Relaxed structures from a DFT study of the aqueous cleavage of the Si-N bond of Si(NH2)F2-NH2 (a cluster model of silicon nitride) by H3PO4; 3 further explicit waters

They can include metastable forms and fragments. Learned potentials proposed many of the starting structures.

The reactants' complex (2 F, 13 H, 2 N, 7 O, 1 P and 1 Si atoms, singlet), relaxed in B3LYP-D4 in a continuum of water:
26
pbc="F F F"
N 1.142 1.94 0.799
Si 1.482 0.769 1.992
F 2.655 -0.137 1.37
F 2.129 1.374 3.332
N 0.091 -0.066 2.457
O -2.548 0.505 -0.505
P -1.293 -0.055 -1.251
O -0.224 1.093 -1.409
O -0.68 -1.112 -0.257
O -1.662 -0.586 -2.588
O -2.245 1.493 1.86
O 1.363 -2.343 -1.209
O 0.308 -2.164 -3.708
H 0.493 2.68 1.077
H 0.271 1.368 -0.57
H -0.317 -0.695 1.76
H 0.06 -0.482 3.388
H -2.41 0.917 0.422
H 1.951 2.37 0.343
H 1.101 -2.343 -2.168
H -1.435 1.046 2.21
H -2.026 2.438 1.837
H 0.162 -1.592 -0.597
H 2.168 -1.805 -1.158
H -0.079 -2.992 -4.03
H -0.458 -1.623 -3.395

The products' complex (2 F, 13 H, 2 N, 7 O, 1 P and 1 Si atoms, singlet), relaxed in B3LYP-D4 in a continuum of water:
26
pbc="F F F"
N 0.159 0.838 3.14
Si 0.944 1.1 1.394
F 0.56 2.681 1.546
F 1.67 1.422 -0.118
N 0.091 -2.517 -1.077
O -2.402 0.439 1.925
P -1.8 0.01 0.622
O -2.201 1.104 -0.467
O -2.088 -1.376 0.11
O -0.199 0.117 0.703
O 2.341 0.469 2.011
O -1.374 0.494 -2.906
O 1.201 -0.182 -2.269
H 0.369 -0.091 3.519
H 0.479 1.52 3.835
H 3.088 0.435 1.394
H -0.781 -2.133 -0.616
H -0.157 -3.244 -1.756
H -0.87 0.898 3.067
H -1.901 0.887 -1.402
H 0.584 -1.736 -1.559
H -0.416 0.283 -2.783
H -1.395 1.252 -3.509
H 0.708 -2.923 -0.366
H 1.932 -0.162 -2.904
H 1.458 0.415 -1.534

An intermediate (2 F, 13 H, 2 N, 7 O, 1 P and 1 Si atoms, singlet), relaxed in B3LYP-D4 in a continuum of water:
26
pbc="F F F"
N 2.348 0.078 -0.656
Si 0.826 0.88 0.222
F 0.498 1.692 -1.263
F 1.796 2.185 0.703
N -0.701 1.779 0.962
O -2.519 -0.365 0.43
P -1.504 -1.161 -0.321
O -1.308 -2.62 0.236
O -1.909 -1.443 -1.82
O -0.114 -0.491 -0.356
O 1.131 0.027 1.698
O 0.316 -2.457 2.25
O -1.156 0.654 -3.2
H 2.609 -0.809 -0.217
H 3.174 0.683 -0.621
H -0.911 2.65 0.466
H -0.553 2.021 1.945
H -0.715 -2.634 1.066
H 2.165 -0.12 -1.644
H -1.7 -0.654 -2.419
H 1.684 0.507 2.33
H -0.128 -2.449 3.112
H 0.646 -1.525 2.111
H -1.547 1.184 0.915
H -1.858 1.298 -3.385
H -0.57 1.091 -2.544

An intermediate (2 F, 13 H, 2 N, 7 O, 1 P and 1 Si atoms, singlet), relaxed in B3LYP-D4 in a continuum of water:
26
pbc="F F F"
N 0.046 0.072 2.093
Si -0.595 -1.467 1.092
F -1.085 -2.832 0.242
F -0.19 -2.375 2.394
N -2.116 -0.69 0.859
O 0.692 -1.161 0.047
P 1.212 -1.573 -1.378
O 0.091 -1.13 -2.395
O 1.552 -3 -1.561
O 2.474 -0.67 -1.594
O -1.512 0.738 -1.494
O 0.019 2.31 0.152
O 2.514 1.739 -0.707
H -0.491 0.247 2.949
H 1.02 -0.057 2.384
H -2.419 0.064 1.474
H -2.909 -1.274 0.6
H 0.02 0.939 1.527
H -0.502 -0.36 -2.12
H 2.45 0.29 -1.235
H -2.263 0.997 -2.051
H -1.891 0.256 -0.707
H -0.255 3.234 0.251
H -0.587 1.913 -0.517
H 1.618 2.001 -0.367
H 3.106 1.788 0.06

An intermediate (2 F, 13 H, 2 N, 7 O, 1 P and 1 Si atoms, singlet), relaxed in B3LYP-D4 in a continuum of water:
26
pbc="F F F"
N -3.051 0.253 -0.28
Si -1.763 -0.228 0.704
F -1.276 1.379 0.987
F -1.847 -0.493 2.318
N -2.283 -2.107 0.493
O -0.228 -0.627 0.13
P 0.397 -1.157 -1.21
O 0.458 0.061 -2.199
O 1.857 -1.559 -0.812
O -0.355 -2.276 -1.823
O 1.355 2.045 1.163
O 2.934 -0.193 1.079
O 1.854 2.118 -1.517
H -3.229 1.229 -0.494
H -3.719 -0.376 -0.715
H -1.732 -2.713 1.109
H -3.267 -2.285 0.715
H 0.396 1.839 1.19
H 1.027 0.863 -1.92
H -2.109 -2.441 -0.463
H 2.407 0.638 1.18
H 1.492 2.787 1.771
H 2.305 -1 -0.077
H 3.833 0.096 0.861
H 1.743 2.192 -0.536
H 2.8 1.954 -1.655

An intermediate (2 F, 13 H, 2 N, 7 O, 1 P and 1 Si atoms, singlet), relaxed in B3LYP-D4 in a continuum of water:
26
pbc="F F F"
N 1.587 1.533 -0.631
Si 1.142 -0.31 -0.678
F 2.725 -0.67 -0.65
F 0.426 -0.071 -2.118
N 0.733 -2.159 -0.835
O -1.351 1.611 0.535
P -0.808 0.532 1.577
O 0.329 -0.249 0.737
O -1.864 -0.483 1.901
O -0.139 1.267 2.695
O -2.728 0.452 -1.404
O 2.37 2.127 2.079
O -2.143 -2.016 -0.329
H 2.023 1.791 0.28
H 0.755 2.126 -0.726
H 1.048 -2.577 -1.718
H -0.294 -2.299 -0.765
H 2.234 1.809 -1.378
H 1.153 -2.712 -0.08
H -2.113 -1.58 0.563
H -2.587 -0.495 -1.161
H -1.903 1.217 -0.212
H 3.003 1.494 2.451
H 1.481 1.814 2.388
H -2.275 0.567 -2.254
H -2.803 -2.722 -0.266

An intermediate (2 F, 13 H, 2 N, 7 O, 1 P and 1 Si atoms, singlet), relaxed in B3LYP-D4 in a continuum of water:
26
pbc="F F F"
N 2.118 -0.088 0.011
Si 0.55 0.872 0.501
F 0.681 1.78 -0.924
F 1.511 1.953 1.36
N -0.98 1.918 0.988
O 0.763 -1.751 -1.78
P -0.586 -1.533 -1.143
O -1.661 -1.09 -2.244
O -1.189 -2.695 -0.394
O -0.515 -0.288 -0.17
O 0.408 -0.071 2.085
O -0.553 -2.401 2.169
O -0.853 1.284 -3.192
H 1.889 -0.773 -0.738
H 2.533 -0.611 0.788
H -1.394 1.616 1.876
H -1.72 1.852 0.282
H -1.4 -0.236 -2.692
H 2.845 0.539 -0.346
H -0.85 -2.581 1.228
H 1.032 0.099 2.808
H -1.356 -2.428 2.712
H 0.01 -1.036 2.14
H -0.749 2.911 1.092
H -0.272 1.225 -3.966
H -0.264 1.53 -2.45

An intermediate (2 F, 13 H, 2 N, 7 O, 1 P and 1 Si atoms, singlet), relaxed in B3LYP-D4 in a continuum of water:
26
pbc="F F F"
N 0.855 2.781 1.106
Si 0.938 1.084 1.828
F 2.34 0.366 1.43
F 1.567 1.697 3.246
N -0.389 0.351 2.545
O -2.107 -0.185 -0.025
P -1.075 0.806 -0.703
O -1.437 2.202 -0.316
O 0.348 0.487 0.101
O -0.832 0.464 -2.137
O -1.903 -2.706 -0.703
O 1.675 -1.372 -0.855
O -0.151 -2.052 -2.696
H 0.871 3.516 1.822
H -0.023 2.876 0.544
H -1.109 -0.157 2.04
H -0.558 0.421 3.545
H -2.017 -1.162 -0.279
H 1.638 2.969 0.466
H 1.145 -1.734 -1.614
H -1.442 -3.221 -0.022
H -1.278 -2.664 -1.465
H 0.944 -0.311 -0.33
H 2.509 -1.054 -1.236
H -0.058 -2.295 -3.629
H -0.452 -1.104 -2.664

A reactant or product on its own (2 F, 4 H, 1 N, 4 O, 1 P and 1 Si atoms, singlet), relaxed in B3LYP-D4 in a continuum of water:
13
pbc="F F F"
N -0.082 1.13 1.978
Si 0.425 -0.388 1.531
F -0.489 -1.499 2.221
F 1.91 -0.815 1.941
O 0.41 -0.586 -0.091
P -0.502 -0.348 -1.354
O -0.052 -1.437 -2.398
O 0.049 1.051 -1.836
O -1.946 -0.434 -1.105
H -0.369 1.351 2.93
H 0.175 1.96 1.446
H -0.414 1.442 -2.599
H 0.886 -1.426 -2.663
